Relaxed structures from a DFT study of the aqueous cleavage of the Si-N bond of Si(OH)3-NH2 (a cluster model of silicon nitride) by H3PO4 with H3O⁺; 3 further explicit waters, its parts already together

They can include metastable forms and fragments. Learned potentials proposed many of the starting structures.

The reactants' complex (17 H, 1 N, 11 O, 1 P and 1 Si atoms, charge +1, singlet), relaxed in B3LYP-D4 in a continuum of water:
31
pbc="F F F"
O -3.201 -2.372 -0.83
Si -2.133 -1.179 -0.602
O -2.382 0.084 -1.576
O -2.094 -0.861 0.977
N -0.481 -1.837 -1.037
O -0.656 1.285 1.532
P -0.461 2.4 0.523
O 0.999 3.011 0.669
O -1.392 3.595 1.013
O -0.739 2.045 -0.916
O 0.826 -2.651 1.405
O 1.389 -0.171 1.994
O 1.145 0.335 -1.926
O 2.732 0.995 0.126
H -3.452 -2.664 -1.72
H -1.826 0.897 -1.39
H -1.605 -0.037 1.26
H -0.519 -2.552 -1.775
H -0.01 -2.269 -0.215
H 0.16 -1.086 -1.39
H 1.728 2.367 0.459
H -1.495 4.32 0.372
H 1.61 -3.224 1.363
H 0.237 -3.068 2.056
H 1.177 -1.139 1.777
H 0.535 0.39 1.863
H 2.033 0.185 1.29
H 1.347 0.421 -2.871
H 0.49 1.045 -1.714
H 2.342 0.698 -0.738
H 3.696 1.033 0.022

The products' complex (17 H, 1 N, 11 O, 1 P and 1 Si atoms, charge +1, singlet), relaxed in B3LYP-D4 in a continuum of water:
31
pbc="F F F"
O 0.154 -0.623 -2.47
Si 0.762 0.578 -1.551
O 1.002 1.888 -2.48
O 2.123 0.226 -0.747
N 2.765 2.205 1.298
O -2.312 1.557 1.017
P -0.768 1.315 0.986
O -0.028 2.539 1.378
O -0.394 0.119 1.918
O -0.479 0.836 -0.489
O -0.514 -2.276 1.023
O 2.185 -2.039 0.558
O -3.781 -0.228 -0.204
O -1.921 -2.11 -1.224
H 0.653 -0.966 -3.227
H 1.565 2.613 -2.167
H 2.181 -0.65 -0.247
H 3.161 1.835 2.169
H 1.758 2.454 1.439
H 2.802 1.478 0.558
H 3.299 3.031 1.005
H -4.339 0.192 -0.88
H -0.889 -2.941 1.621
H -1.067 -2.293 0.186
H -0.507 -0.839 1.57
H 2.521 -2.767 0.014
H 1.236 -2.251 0.725
H -4.403 -0.68 0.391
H -2.893 0.86 0.568
H -2.597 -1.448 -0.962
H -1.278 -1.617 -1.774

An intermediate (17 H, 1 N, 11 O, 1 P and 1 Si atoms, charge +1, singlet), relaxed in B3LYP-D4 in a continuum of water:
31
pbc="F F F"
O 1.182 0.709 -0.992
Si 0.441 -0.731 -1.406
O -0.519 -0.783 -2.751
O 0.868 -2.125 -0.603
N 1.966 -1.068 -2.568
O -2.985 1.007 -0.117
P -1.628 0.612 0.555
O -2.093 -0.008 1.924
O -0.72 1.799 0.751
O -0.971 -0.489 -0.29
O -0.118 -0.431 3.7
O 1.13 1.566 2.51
O -3.241 -0.045 -2.492
O 3.014 0.676 1.049
H 0.633 1.312 -0.448
H -1.469 -0.577 -2.627
H 0.298 -2.343 0.149
H 2.849 -1.1 -2.05
H 2.068 -0.341 -3.282
H -3.135 0.62 -1.04
H -1.369 -0.187 2.59
H -3.881 -0.774 -2.54
H 1.883 -1.961 -3.064
H -0.371 -0.324 4.632
H 0.297 -1.308 3.64
H 1.947 1.219 1.972
H 0.393 1.74 1.816
H 0.773 0.801 3.056
H -3.507 0.577 -3.189
H 3.747 1.299 0.923
H 2.52 0.662 0.193
